Relaxed structures from a DFT study of the gas-phase ligand exchange SiBr4 + SiH3N(CH3)2 → SiBr3N(CH3)2 + SiH3Br

They can include metastable forms and fragments. Learned potentials proposed many of the starting structures.

A free molecule (3 Br, 2 C, 6 H, 1 N and 1 Si atoms, singlet), relaxed in ωB97X-D3(BJ):
13
pbc="F F F"
C 0.418 1.396 -0.373
H 0.725 1.93 0.537
H 1.313 1.233 -1.001
H -0.281 2.045 -0.927
N -0.239 0.138 -0.036
C -0.704 -0.592 -1.208
H -1.223 -1.513 -0.912
H -1.415 0.032 -1.776
H 0.132 -0.863 -1.879
Si 0.173 -0.669 1.389
Br -1.273 -2.261 1.812
Br 0.204 0.731 3.078
Br 2.171 -1.607 1.296
